Relaxed surfaces of Pt6SnBi (Cmcm)

Miller indices refer to the conventional cell with roughly a = 4.0 Å, b = 33.7 Å, c = 4.0 Å. A slab's termination, or an adsorbate's site, needn't be the most stable one. Unless it was free, the lattice is the bulk crystal's, which may come from another functional.

A (010) slab (4 Bi, 24 Pt and 4 Sn atoms), relaxed in r2SCAN:
32
Lattice="5.6992 0 0 0.0278 5.6992 0 0 0 29.2907" pbc="T T F"
Bi 4.819 0.526 7.178
Bi 2.342 3.732 7.177
Pt 1.773 1.082 7.827
Pt 5.352 3.213 7.795
Pt 3.572 5.003 9.338
Pt 3.566 2.159 9.661
Pt 0.717 4.995 9.661
Pt 0.697 2.166 10.029
Pt 4.867 0.598 11.643
Sn 2.177 0.678 11.65
Pt 2.271 3.687 11.644
Sn 4.963 3.603 11.732
Pt 0.752 2.108 13.525
Pt 3.569 2.138 13.656
Pt 0.736 4.991 13.656
Pt 3.552 5.021 13.706
Pt 5.038 3.526 15.55
Pt 4.994 0.711 15.6
Pt 2.155 3.557 15.6
Pt 2.111 0.741 15.731
Sn 3.627 4.944 17.524
Sn 0.687 2.17 17.606
Pt 3.697 2.251 17.612
Pt 0.621 4.86 17.612
Pt 2.167 0.683 19.227
Pt 4.997 0.69 19.595
Pt 2.175 3.553 19.594
Pt 5.019 3.545 19.918
Pt 1.091 1.767 21.429
Pt 3.238 5.335 21.461
Bi 3.744 2.322 22.078
Bi 0.55 4.816 22.079

A (171) slab (10 Bi, 60 Pt and 10 Sn atoms), relaxed in r2SCAN:
80
Lattice="5.6992 0 0 -1.3762 19.8821 0 0 0 26.0534" pbc="T T F"
Pt 3.625 10.906 7.478
Bi 0.751 11.685 7.503
Pt 2.239 8.58 7.637
Pt 4.996 8.577 7.63
Pt 3.636 6.241 7.727
Sn 0.79 6.256 7.657
Pt 2.241 3.912 8.017
Pt 5.052 3.903 8.018
Pt 0.819 1.599 8.343
Pt 3.658 1.584 8.297
Sn 3.694 19.094 8.304
Pt 0.898 19.089 8.443
Bi 3.598 13.961 8.599
Pt 2.225 16.661 8.693
Pt -0.585 16.751 8.694
Pt 0.734 14.292 8.777
Pt 0.759 9.875 9.585
Pt 2.17 7.427 10.088
Pt 5.032 7.419 10.082
Bi 3.596 10.367 10.106
Pt 0.783 5.037 10.219
Sn 3.621 5.023 10.188
Pt 2.199 2.621 10.553
Pt 5.044 2.659 10.554
Pt 0.749 0.196 10.694
Pt 3.616 0.257 10.737
Sn 0.777 17.718 10.856
Pt 3.624 17.702 10.874
Bi 0.739 12.428 11.021
Pt -0.677 15.251 11.104
Pt 2.152 15.268 11.13
Pt 3.577 12.918 11.291
Pt 3.593 8.442 12.263
Bi 0.741 8.896 12.398
Pt 2.175 6.031 12.481
Pt 5.015 6.041 12.486
Sn 0.748 3.637 12.732
Pt 3.618 3.629 12.745
Pt 5.003 1.187 12.947
Pt 2.155 1.244 12.979
Pt 2.168 18.638 13.075
Pt -0.68 18.695 13.106
Sn 3.575 16.245 13.321
Pt 0.705 16.253 13.308
Pt -0.692 13.841 13.567
Pt 2.148 13.851 13.573
Bi 3.582 10.986 13.655
Pt 0.73 11.44 13.791
Pt 0.746 6.964 14.762
Pt 2.171 4.614 14.924
Pt 5 4.631 14.95
Bi 3.584 7.454 15.032
Pt 0.699 2.18 15.18
Sn 3.546 2.164 15.197
Pt 0.707 19.625 15.316
Pt 3.574 19.687 15.359
Pt -0.721 17.223 15.5
Pt 2.125 17.261 15.5
Pt 3.54 14.845 15.834
Bi 0.727 9.515 15.947
Sn 0.702 14.859 15.865
Pt -0.709 12.463 15.972
Pt 2.153 12.455 15.966
Pt 3.564 10.007 16.468
Pt 3.589 5.59 17.276
Pt 4.908 3.131 17.36
Pt 2.098 3.221 17.36
Bi 0.725 5.921 17.454
Pt 3.425 0.794 17.611
Sn 0.629 0.788 17.749
Pt 3.504 18.283 17.71
Pt 0.665 18.299 17.756
Pt -0.729 15.98 18.035
Pt 2.082 15.97 18.036
Pt 0.687 13.642 18.327
Pt -0.673 11.305 18.423
Pt 2.084 11.302 18.416
Sn 3.533 13.627 18.397
Bi 3.572 8.197 18.55
Pt 0.698 8.976 18.575

A (172) slab (14 Bi, 84 Pt and 14 Sn atoms), relaxed in r2SCAN:
112
Lattice="9.0244 0 0 3.6343 18.3167 0 0 0 26.632" pbc="T T F"
Sn 8.775 4.416 7.592
Bi 6.217 9.507 7.946
Pt 7.098 2.276 7.991
Pt 1.603 6.74 8.035
Pt 5.284 0.164 8.205
Sn 4.869 3.499 8.183
Pt 3.613 8.633 8.207
Bi 3.266 11.604 8.302
Pt 7.093 16.477 8.288
Pt 2.313 4.098 8.367
Pt 5.284 14.499 8.436
Pt 4.148 6.072 8.5
Pt 0.667 1.972 8.638
Sn 9.751 15.982 8.67
Pt 11.548 18.228 8.796
Pt 8.212 7.847 8.947
Pt 6.728 5.589 8.953
Pt 7.862 13.977 8.998
Pt 5.853 11.988 9.101
Pt 3.277 1.695 9.423
Pt 5.106 17.875 9.534
Pt 3.261 15.791 9.552
Pt 10.579 13.578 9.723
Bi 8.594 11.467 9.898
Bi 10.675 8.713 10.016
Pt 9.359 5.585 10.052
Pt 5.535 7.809 10.077
Pt 5.869 1.533 10.421
Pt 7.612 3.538 10.386
Pt 7.773 17.704 10.613
Sn 5.977 15.573 10.717
Pt 3.091 5.451 10.831
Pt 4.117 13.421 10.818
Sn 1.398 3.259 10.912
Pt 2.439 11.234 10.954
Pt 8.617 1.097 11.157
Pt 10.486 17.262 11.212
Bi 5.09 10.319 11.348
Pt 8.758 15.151 11.343
Pt 5.72 5.398 11.578
Pt 6.806 13.091 11.591
Pt 4.087 3.108 11.832
Bi 7.689 7.886 11.78
Pt 2.279 0.925 12.028
Pt 4.133 17.044 12.132
Pt 10.336 7.066 12.21
Sn 11.347 14.883 12.245
Pt 9.556 12.672 12.45
Pt 8.499 4.996 12.564
Pt 7.703 10.599 12.554
Sn 6.677 2.819 12.766
Pt 4.957 0.618 12.899
Pt 6.82 16.73 13.027
Bi 4.008 7.112 13.117
Pt 5.019 14.574 13.221
Pt 2.183 4.647 13.316
Pt 3.242 12.432 13.316
Pt 9.431 2.505 13.411
Bi 10.442 9.966 13.515
Pt 7.63 0.349 13.605
Pt 9.493 16.461 13.733
Sn 7.773 14.26 13.866
Pt 6.746 6.48 14.078
Pt 5.951 12.083 14.068
Pt 4.894 4.407 14.182
Sn 3.103 2.196 14.387
Pt 4.113 10.013 14.422
Pt 1.293 0.035 14.5
Pt 12.171 16.154 14.605
Pt 10.363 13.971 14.8
Bi 6.761 9.193 14.852
Pt 7.643 3.988 15.041
Pt 8.73 11.68 15.054
Pt 5.691 1.928 15.289
Bi 9.36 6.76 15.284
Pt 7.598 18.133 15.42
Pt 5.833 15.982 15.475
Pt 2.986 5.845 15.678
Sn 4.027 13.82 15.72
Pt 1.308 3.658 15.814
Pt 2.334 11.628 15.801
Sn 8.473 1.506 15.915
Pt 10.311 17.692 16.019
Pt 6.838 13.541 16.246
Pt 8.581 15.545 16.211
Bi 3.775 8.366 16.616
Pt 8.915 9.27 16.555
Pt 5.09 11.494 16.58
Bi 5.855 5.612 16.734
Pt 3.87 3.501 16.909
Pt 2.164 1.288 17.08
Pt 3.954 17.521 17.098
Pt 11.173 15.384 17.209
Pt 8.597 5.091 17.531
Pt 6.588 3.102 17.634
Pt 6.238 9.232 17.685
Pt 7.722 11.49 17.679
Pt 6.536 17.168 17.836
Sn 4.698 1.097 17.962
Pt 4.758 15.107 17.994
Pt 10.301 11.007 18.132
Pt 9.166 2.58 18.196
Pt 7.357 0.602 18.344
Bi 2.159 5.475 18.33
Pt 3.112 12.981 18.265
Pt 1.812 8.446 18.425
Sn 9.58 13.58 18.449
Pt 9.166 16.915 18.427
Pt 3.823 10.339 18.597
Pt 7.352 14.803 18.641
Bi 8.233 7.572 18.686
Sn 5.674 12.663 19.04

A (171) slab (10 Bi, 60 Pt and 10 Sn atoms), relaxed in r2SCAN with the first 32 atoms held:
80
Lattice="5.6992 0 0 -1.3762 19.8821 0 0 0 26.5659" pbc="T T F"
Pt 3.614 11.306 11.184
Pt 2.182 8.91 11.442
Pt 5.032 8.902 11.437
Bi 0.764 11.775 11.456
Sn 0.751 6.484 11.682
Pt 3.6 6.48 11.68
Pt 5.018 4.048 11.917
Pt 2.168 4.09 11.941
Pt 3.586 1.628 12.16
Pt 0.737 1.67 12.184
Pt 0.778 19.119 12.421
Sn 3.628 19.116 12.419
Bi 3.614 13.825 12.645
Pt -0.653 16.698 12.664
Pt 2.196 16.689 12.659
Pt 0.764 14.294 12.917
Pt 0.751 9.876 13.649
Pt 2.168 7.473 13.902
Pt 5.018 7.481 13.907
Bi 3.6 10.346 13.921
Pt 0.737 5.051 14.145
Sn 3.586 5.054 14.147
Pt 2.155 2.619 14.382
Pt 5.004 2.66 14.406
Pt 0.723 0.199 14.625
Pt 3.572 0.24 14.649
Sn 0.764 17.687 14.884
Pt 3.614 17.69 14.886
Bi 0.751 12.395 15.11
Pt -0.667 15.26 15.124
Pt 2.182 15.268 15.129
Pt 3.6 12.865 15.382
Sn 5.067 1.935 7.281
Pt 2.211 1.964 7.433
Pt 3.665 4.225 7.421
Pt 0.779 4.275 7.471
Bi 3.648 17.024 7.817
Pt 2.222 19.546 7.758
Pt -0.576 19.562 7.778
Pt 0.801 17.252 8.064
Pt 0.748 12.535 8.813
Pt -0.623 10.209 9.03
Pt 2.135 10.227 9.033
Bi 3.605 12.968 8.957
Pt 0.786 7.888 9.147
Sn 3.604 7.909 9.097
Pt 2.192 5.542 9.402
Pt 5.021 5.603 9.369
Pt 0.764 3.039 9.795
Pt 3.611 3.09 9.803
Sn 2.171 0.66 9.943
Pt 5.013 0.669 9.948
Bi 0.754 15.158 9.958
Pt -0.659 18.062 10.26
Pt 2.217 18.084 10.269
Pt 3.595 15.593 10.394
Pt 3.619 8.578 16.172
Pt 2.174 6.109 16.306
Pt 4.997 6.087 16.297
Sn 0.721 3.628 16.623
Pt 3.577 3.62 16.618
Bi 0.761 9.013 16.608
Pt 2.127 1.25 16.771
Pt 4.979 1.198 16.763
Pt -0.677 18.628 17.164
Pt 2.194 18.567 17.196
Pt 0.729 16.282 17.419
Pt -0.62 13.943 17.533
Pt 2.138 13.961 17.536
Sn 3.61 16.262 17.469
Bi 3.609 11.203 17.609
Pt 0.767 11.635 17.753
Pt 0.714 6.918 18.502
Bi 3.567 7.146 18.749
Pt 2.091 4.608 18.788
Pt 4.992 4.624 18.808
Pt 2.112 0.013 19.095
Pt 4.925 0.064 19.145
Pt 0.68 2.324 19.133
Sn 3.524 2.354 19.285

A (151) slab (8 Bi, 48 Pt and 8 Sn atoms), relaxed in r2SCAN with the first 26 atoms held:
64
Lattice="5.6992 0 0 1.4595 18.6166 0 0 0 24.6255" pbc="T T F"
Pt 2.155 5.918 10.436
Pt 5.004 5.909 10.432
Pt 2.168 13.789 10.612
Pt 5.018 13.798 10.615
Sn 0.723 3.544 10.995
Pt 3.572 3.541 10.993
Bi 3.586 10.948 10.977
Pt 6.436 11.449 11.185
Pt 4.99 1.161 11.55
Pt 2.141 1.205 11.568
Pt 5.018 17.411 12.112
Pt 2.168 17.455 12.13
Pt 0.723 7.167 12.495
Bi 3.572 7.669 12.703
Pt 3.586 15.076 12.687
Sn 6.436 15.073 12.685
Pt 2.141 4.818 13.065
Pt 4.99 4.827 13.068
Pt 2.155 12.708 13.248
Pt 5.004 12.699 13.244
Pt 0.709 2.45 13.626
Sn 3.559 2.453 13.627
Bi 6.422 9.857 13.61
Pt 3.572 10.359 13.817
Pt 2.127 0.071 14.183
Pt 4.976 0.115 14.201
Bi 3.597 9.751 7.44
Pt 0.747 9.135 7.466
Sn 6.468 17.093 7.453
Pt 3.636 17.092 7.664
Pt 2.109 6.844 7.884
Pt 5.055 6.849 7.886
Pt 2.208 14.766 8.046
Pt 5.013 14.765 8.056
Sn 3.583 4.561 8.238
Pt 0.75 4.545 8.315
Bi 6.453 12.154 8.335
Pt 3.599 12.398 8.502
Pt 2.117 2.276 8.918
Pt 4.996 2.336 8.903
Pt 0.672 0.01 9.368
Pt 3.579 0.016 9.448
Pt 3.584 8.278 9.757
Pt 6.483 16.209 10.05
Sn 3.598 16.172 10.124
Bi 0.736 8.834 10.158
Pt 2.162 16.29 14.665
Pt 5.005 16.37 14.654
Pt 3.537 6.179 15.164
Bi 0.672 6.451 15.332
Pt 6.361 13.954 15.472
Pt 4.879 3.785 15.663
Pt 2.09 3.855 15.672
Sn 3.484 13.848 15.749
Pt 2.032 11.588 15.778
Pt 5.019 11.631 15.798
Bi 3.523 8.904 16.207
Pt 3.412 1.56 16.255
Pt 6.356 9.294 16.293
Sn 0.616 1.577 16.381
Pt 3.482 17.884 16.797
Pt 6.311 17.912 16.753
Pt 4.904 15.628 17.162
Pt 2.04 15.663 17.207

A (151) slab (8 Bi, 48 Pt and 8 Sn atoms), relaxed in r2SCAN with the first 28 atoms held:
64
Lattice="5.6992 0 0 1.4595 18.6166 0 0 0 24.4471" pbc="T T F"
Pt 0.751 9.348 10.246
Pt 3.614 17.257 10.438
Sn 6.464 17.254 10.436
Bi 3.6 9.85 10.454
Pt 2.168 6.999 10.816
Pt 5.018 7.008 10.819
Pt 2.182 14.889 10.999
Pt 5.032 14.88 10.995
Pt 0.737 4.631 11.377
Sn 3.586 4.634 11.378
Bi 6.45 12.038 11.36
Pt 3.6 12.54 11.568
Pt 2.155 2.252 11.933
Pt 5.004 2.296 11.952
Pt 2.182 18.502 12.495
Pt 5.032 18.546 12.514
Pt 3.586 8.258 12.879
Bi 0.737 8.759 13.087
Sn 3.6 16.163 13.069
Pt 6.45 16.166 13.07
Pt 5.004 5.909 13.448
Pt 2.155 5.918 13.452
Pt 2.168 13.789 13.628
Pt 5.018 13.798 13.632
Sn 0.723 3.544 14.011
Pt 3.572 3.541 14.009
Bi 3.586 10.948 13.993
Pt 6.436 11.449 14.201
Pt 0.794 1.706 7.468
Pt 3.617 1.78 7.505
Sn 3.656 18.034 7.612
Pt 3.596 10.274 7.783
Pt 6.49 18.078 7.778
Bi 6.45 10.774 7.859
Pt 2.214 7.974 8.264
Pt 4.965 7.983 8.264
Pt 2.176 15.843 8.415
Pt 5.085 15.856 8.419
Sn 0.738 5.694 8.627
Pt 3.615 5.668 8.697
Bi 3.602 13.191 8.723
Pt 6.448 13.492 8.882
Pt 2.142 3.422 9.164
Pt 5.012 3.365 9.238
Pt 0.745 1.017 9.978
Pt 3.599 0.966 9.974
Pt 2.128 1.215 14.473
Pt 4.982 1.164 14.469
Pt 2.174 17.433 15.209
Pt 5.045 17.375 15.283
Pt 0.739 7.305 15.565
Bi 3.585 7.607 15.724
Pt 3.572 15.13 15.75
Sn 6.449 15.103 15.82
Pt 2.102 4.941 16.028
Pt 5.011 4.955 16.032
Pt 2.222 12.814 16.183
Pt 4.972 12.824 16.183
Bi 6.435 10.023 16.588
Pt 0.697 2.72 16.669
Pt 3.591 10.524 16.664
Sn 3.53 2.764 16.835
Pt 2.11 0.401 16.942
Pt 4.933 0.475 16.979

A (2 10 1) slab (14 Bi, 84 Pt and 14 Sn atoms), relaxed in r2SCAN with the first 41 atoms held:
112
Lattice="8.9981 0 0 -4.4639 19.4234 0 0 0 25.5317" pbc="T T F"
Bi -0.916 4.68 10.749
Sn 0.898 12.408 10.771
Pt 2.694 10.245 10.887
Pt 4.49 8.097 10.995
Pt 0.88 2.059 11.105
Pt -1.787 19.308 11.227
Pt 1.805 15.008 11.445
Pt 0.009 17.13 11.351
Pt 3.601 12.83 11.568
Pt 5.397 10.655 11.691
Pt 1.787 4.618 11.801
Pt 3.583 2.47 11.909
Sn 5.38 0.307 12.025
Bi -1.805 8.035 12.046
Pt 2.712 17.592 12.127
Bi 4.49 5.518 12.348
Pt 4.508 15.385 12.266
Sn -2.694 13.247 12.369
Pt -0.898 11.083 12.485
Pt 0.898 8.935 12.593
Pt 6.286 2.898 12.703
Pt 8.082 0.723 12.825
Pt -3.583 17.969 12.949
Pt -1.787 15.846 13.043
Pt 0.009 13.669 13.167
Pt 1.805 11.494 13.289
Pt 7.193 5.457 13.399
Pt -0.009 3.309 13.507
Sn 1.787 1.145 13.623
Bi 3.601 8.874 13.644
Pt -0.88 18.431 13.726
Bi 0.898 6.357 13.946
Pt 0.916 16.223 13.865
Sn 2.712 14.085 13.967
Pt 4.508 11.922 14.083
Pt 6.304 9.774 14.191
Pt 2.694 3.737 14.302
Pt 4.49 1.561 14.424
Pt 1.822 18.807 14.547
Pt 3.619 16.685 14.642
Pt 5.415 14.508 14.765
Sn 2.927 17.149 7.265
Bi 0.197 5.631 7.465
Sn -0.846 10.828 7.629
Pt -2.435 13.081 7.595
Pt 4.78 15.155 7.568
Bi 6.355 2.36 7.746
Pt 8.208 0.312 8.035
Pt 2.644 6.71 8.028
Pt 0.979 8.775 7.991
Pt -3.449 17.707 8.046
Sn 4.447 11.756 8.24
Pt -1.629 15.563 8.23
Pt 0.163 13.452 8.339
Pt 1.804 11.3 8.362
Pt -0.008 2.997 8.539
Pt 3.614 9.217 8.547
Pt 1.799 0.81 8.727
Sn -0.844 18.128 8.739
Pt 1.002 15.963 8.799
Bi 5.31 6.44 8.896
Pt 2.792 13.784 8.985
Bi 2.682 3.642 9.206
Pt -1.057 7.338 9.211
Pt 6.241 9.566 9.25
Pt 4.462 1.277 9.479
Pt 1.725 18.491 9.509
Pt 3.606 16.315 9.806
Pt -1.867 11.991 10.022
Pt 5.405 14.137 9.957
Pt 5.425 3.883 10.195
Pt -0.111 9.833 10.192
Pt 7.174 1.64 10.371
Sn 4.531 18.87 10.459
Bi 1.773 7.162 10.577
Pt -2.668 16.746 10.564
Pt -0.864 14.563 10.692
Pt -1.792 12.362 14.768
Pt 5.277 4.251 14.911
Sn 7.132 1.963 15.174
Pt -4.424 19.289 15.24
Pt 3.417 6.538 15.317
Bi 0.067 9.978 15.294
Pt -2.679 17.067 15.382
Bi 6.546 7.216 15.457
Sn -0.914 14.962 15.47
Pt 0.939 12.696 15.754
Pt -0.761 4.26 15.949
Pt 2.871 10.685 15.935
Pt 2.741 0.075 16.267
Pt 0.998 2.215 16.333
Pt 0.082 17.461 16.295
Pt 3.549 13.243 16.424
Pt 1.832 15.344 16.539
Pt 0.173 6.785 16.608
Pt 1.827 4.698 16.664
Bi 5.454 10.256 16.885
Pt 5.36 0.523 16.989
Sn 3.579 2.53 16.994
Pt 2.652 17.876 17.057
Bi 2.377 8.299 17.265
Pt -1.293 11.722 17.279
Pt -2.923 13.797 17.347
Sn 4.387 15.824 17.346
Pt 4.408 5.003 17.372
Pt 7.949 0.937 17.529
Pt 6.256 3.044 17.5
Pt 4.964 7.578 17.605
Pt -3.706 18.318 17.636
Pt 6.93 5.66 17.75
Pt -0.23 14.124 17.778
Pt -1.837 16.291 17.8

A (241) slab (12 Bi, 72 Pt and 12 Sn atoms), relaxed in r2SCAN:
96
Lattice="8.9981 0 0 -2.6854 17.5743 0 0 0 24.7294" pbc="T T F"
Bi 7.029 9.526 7.44
Sn 1.005 14.056 7.373
Pt 0.297 4.904 7.793
Pt 6.551 0.667 7.863
Sn 7.316 3.141 8.019
Pt 5.393 11.914 7.96
Pt -0.68 16.034 7.974
Pt 4.551 2.53 8.118
Pt 7.196 6.821 8.146
Pt 0.55 10.225 8.149
Sn 6.244 14.476 8.14
Pt 3.579 14.009 8.181
Pt 0.169 0.417 8.347
Pt 2.852 4.559 8.382
Bi 0.909 7.483 8.445
Pt -0.914 12.45 8.584
Bi 3.45 9.841 8.66
Pt 1.997 16.321 8.701
Pt 5.433 4.932 9.023
Pt 2.786 0.735 9.13
Pt 3.596 7.017 9.242
Pt 0.901 2.768 9.307
Pt 1.793 12.287 9.379
Pt 4.715 16.254 9.44
Pt 6.329 10.456 9.998
Pt 8.008 4.87 10.114
Pt 0.135 14.415 10.091
Pt 5.433 0.943 10.178
Pt 4.54 12.557 10.419
Sn 3.544 3.065 10.534
Bi 6.124 7.66 10.467
Pt -1.684 16.502 10.482
Pt 8.106 1.071 10.809
Sn 2.771 14.586 10.774
Pt 1.763 5.087 10.868
Bi -0.031 10.112 10.884
Pt 0.036 7.229 11.092
Pt 2.897 10.585 11.236
Pt -1.719 12.709 11.282
Pt 6.096 3.353 11.365
Pt 0.959 16.686 11.392
Pt 5.485 14.742 11.613
Pt 1.756 1.318 11.684
Pt 4.396 5.619 11.694
Bi 2.667 7.866 11.93
Sn -0.038 3.349 12.077
Pt 1.021 12.572 12.142
Pt 3.706 16.865 12.1
Pt 4.42 1.451 12.63
Pt 7.106 5.744 12.587
Sn -0.833 14.967 12.653
Bi 5.46 10.45 12.799
Pt 3.73 12.697 13.035
Pt 6.37 16.998 13.045
Pt 2.642 3.574 13.116
Pt 7.167 1.63 13.337
Pt 0.847 5.607 13.448
Pt 2.03 14.962 13.364
Pt 5.23 7.731 13.494
Pt -0.907 11.087 13.637
Bi -0.84 8.204 13.845
Pt 6.363 13.229 13.861
Pt 0.02 17.245 13.92
Sn 5.355 3.73 13.955
Pt 0.813 1.814 14.247
Sn 4.582 15.251 14.196
Pt 3.586 5.759 14.311
Bi 2.002 10.656 14.263
Pt 7.991 3.901 14.639
Pt 0.118 13.445 14.615
Pt 2.694 17.373 14.552
Pt 1.798 7.86 14.731
Pt 3.411 2.061 15.289
Pt 6.334 6.029 15.35
Pt -1.773 15.548 15.422
Pt 4.531 11.299 15.487
Pt 8.025 0.006 15.6
Pt 2.693 13.383 15.707
Pt 6.129 1.995 16.028
Pt 0.043 5.865 16.145
Bi 4.676 8.475 16.069
Bi 7.217 10.832 16.285
Pt 5.275 13.757 16.347
Pt 1.645 0.325 16.383
Pt 4.548 4.307 16.548
Sn 1.882 3.84 16.59
Pt 7.576 8.091 16.581
Pt 0.93 11.495 16.583
Pt 3.575 15.785 16.611
Sn 0.81 15.174 16.711
Pt -0.192 2.281 16.756
Pt 2.734 6.402 16.77
Pt 4.26 0.074 16.866
Pt -1.169 13.412 16.936
Bi 1.097 8.79 17.29
Sn 7.121 4.26 17.356

A (061) slab (8 Bi, 48 Pt and 8 Sn atoms), relaxed in r2SCAN:
64
Lattice="4.0398 0 0 -2.0199 21.0067 0 0 0 27.3405" pbc="T T F"
Bi 0 20.389 7.447
Sn 0 6.952 7.564
Pt 0 9.919 7.588
Sn 0 12.595 7.785
Pt 2.02 2.691 8.137
Pt 2.02 5.454 8.171
Pt 0 0.934 8.477
Pt 2.02 8.311 8.529
Pt 0 15.324 8.605
Pt 0.001 18.077 8.92
Pt 2.02 10.934 9.044
Pt 0 4.057 9.165
Pt 2.02 13.652 9.275
Pt 2.02 16.469 10.021
Pt 0 9.216 10.231
Bi 2.021 19.444 10.266
Pt 0 12.124 10.582
Bi 2.019 1.549 10.699
Pt 2.02 4.922 10.862
Pt 2.02 7.587 11.142
Sn 0 14.795 11.203
Pt 0 3.199 11.689
Pt 0 17.563 11.74
Pt 2.02 10.438 11.765
Pt 0 6.112 12.216
Pt 2.02 13.158 12.256
Pt 0 20.327 12.443
Pt 2.02 15.904 12.813
Sn 0 8.776 12.861
Pt 0 11.551 13.395
Pt 2.02 18.673 13.379
Bi 0 0.907 13.642
Bi 2.02 3.944 13.698
Pt 0 14.306 13.946
Pt 2.02 7.184 13.962
Pt 2.02 9.953 14.528
Sn 0 17.081 14.48
Pt 0 5.53 14.898
Pt 2.02 12.699 15.084
Pt 0 19.745 15.124
Pt 0 8.294 15.601
Pt 2.02 15.419 15.576
Pt 2.02 1.652 15.651
Sn 0 11.062 16.137
Pt 2.02 18.27 16.198
Pt 2.02 20.935 16.479
Bi 0.001 3.301 16.642
Pt 0 13.733 16.758
Bi 2.019 6.413 17.074
Pt 0 16.641 17.11
Pt 2.019 9.388 17.319
Pt 2.02 12.205 18.065
Pt 2.02 0.793 18.176
Pt 2.019 14.923 18.297
Pt -0.001 7.78 18.42
Pt 0 10.533 18.735
Pt 2.02 17.546 18.812
Pt 2.02 3.917 18.864
Pt 0 2.16 19.204
Pt 2.02 20.403 19.17
Sn 0 13.262 19.555
Pt 0 15.938 19.753
Sn 0 18.905 19.777
Bi 0 5.468 19.893

A (281) slab (14 Bi, 84 Pt and 14 Sn atoms), relaxed in r2SCAN with the first 42 atoms held:
112
Lattice="8.9981 0 0 -0.8717 18.6534 0 0 0 25.7021" pbc="T T F"
Bi 2.677 4.567 10.773
Pt 7.193 16.222 10.775
Pt 5.397 18.402 10.838
Pt 4.473 1.926 10.903
Pt 8.082 7.951 11.31
Pt 6.286 10.1 11.387
Sn 4.49 12.265 11.457
Pt 2.694 14.404 11.537
Pt 0.898 16.615 11.588
Sn 8.972 0.101 11.669
Pt 7.176 2.267 11.739
Pt 5.38 4.416 11.815
Pt -0.009 10.44 12.223
Pt 7.193 12.618 12.287
Bi 8.082 5.266 12.437
Bi 1.787 7.799 12.353
Pt 5.397 14.798 12.351
Pt 3.601 16.921 12.439
Pt 2.677 0.447 12.502
Pt 0.88 2.625 12.567
Pt 4.49 8.649 12.975
Pt 2.694 10.798 13.051
Sn 0.898 12.964 13.121
Pt 8.1 15.103 13.202
Sn 5.38 0.8 13.333
Pt 6.304 17.314 13.252
Pt 3.583 2.965 13.403
Pt 1.787 5.114 13.479
Pt 5.397 11.139 13.887
Bi 7.193 8.498 14.017
Pt 3.601 13.316 13.952
Pt 1.805 15.496 14.015
Bi 4.49 5.964 14.101
Pt 0.009 17.619 14.103
Pt 8.082 1.146 14.167
Pt 6.286 3.323 14.231
Pt 0.898 9.348 14.639
Pt 8.1 11.497 14.715
Sn 6.304 13.662 14.785
Pt 4.508 15.801 14.866
Pt 2.712 18.013 14.917
Sn 1.787 1.498 14.997
Bi 3.641 5.822 7.463
Bi 0.962 2.529 7.598
Pt 1.826 8.497 7.586
Pt 0.14 10.668 7.6
Pt 7.417 12.84 7.599
Pt 5.602 14.931 7.709
Pt 3.745 17.13 7.725
Pt 2.894 0.535 7.798
Sn 2.769 11.077 7.979
Pt 6.076 6.788 8.176
Pt 4.522 8.938 8.16
Pt 1.006 13.215 8.162
Sn 6.394 17.46 8.204
Pt 8.219 15.269 8.306
Pt 3.581 3.156 8.416
Pt 5.464 1.02 8.454
Pt 5.395 11.395 8.658
Pt 7.12 9.217 8.825
Bi -0.188 6.678 8.884
Pt 3.615 13.53 8.905
Pt 0.003 17.735 9.016
Bi 6.257 3.777 9.11
Pt 1.806 15.607 9.056
Pt 8.101 1.237 9.229
Pt 2.86 7.222 9.699
Pt 0.978 9.337 9.946
Sn 8.095 11.58 9.861
Pt 6.264 13.688 9.964
Pt 4.486 15.905 10.008
Pt -0.035 3.782 10.114
Sn 2.695 18.039 10.078
Pt 1.768 1.602 10.154
Pt 3.654 9.875 10.571
Pt 1.817 11.933 10.557
Pt 0.027 14.103 10.727
Bi 5.397 7.027 10.835
Pt -0.11 3.675 14.907
Pt 7.105 5.89 15.4
Pt 1.786 11.921 15.411
Pt -0.027 14.055 15.566
Pt 7.21 16.195 15.636
Bi 1.059 6.701 15.651
Pt 5.454 18.358 15.688
Pt 4.588 1.807 15.813
Pt 2.707 3.898 15.792
Bi 3.681 9.247 15.8
Pt 6.373 10.043 16.446
Pt 4.459 12.123 16.487
Pt 0.89 16.411 16.605
Pt 8.11 18.58 16.634
Pt 5.37 4.172 16.707
Sn 2.696 14.268 16.75
Pt 3.648 6.325 16.775
Pt 7.055 12.554 17.139
Pt 5.353 14.615 17.288
Pt 3.538 16.759 17.28
Pt 2.604 0.187 17.357
Pt 7.964 4.164 17.386
Bi -0.012 9.535 17.371
Bi 6.06 7.455 17.502
Pt 0.962 2.303 17.551
Pt 2.339 10.858 17.729
Pt 0.65 12.893 17.838
Sn 7.424 1.636 17.939
Pt 8.638 6.696 17.895
Pt 1.588 4.84 18.012
Pt 6.137 17.117 17.992
Sn 8.016 15.111 18.118
Pt 5.151 0.52 18.161
Sn 3.576 2.792 18.28
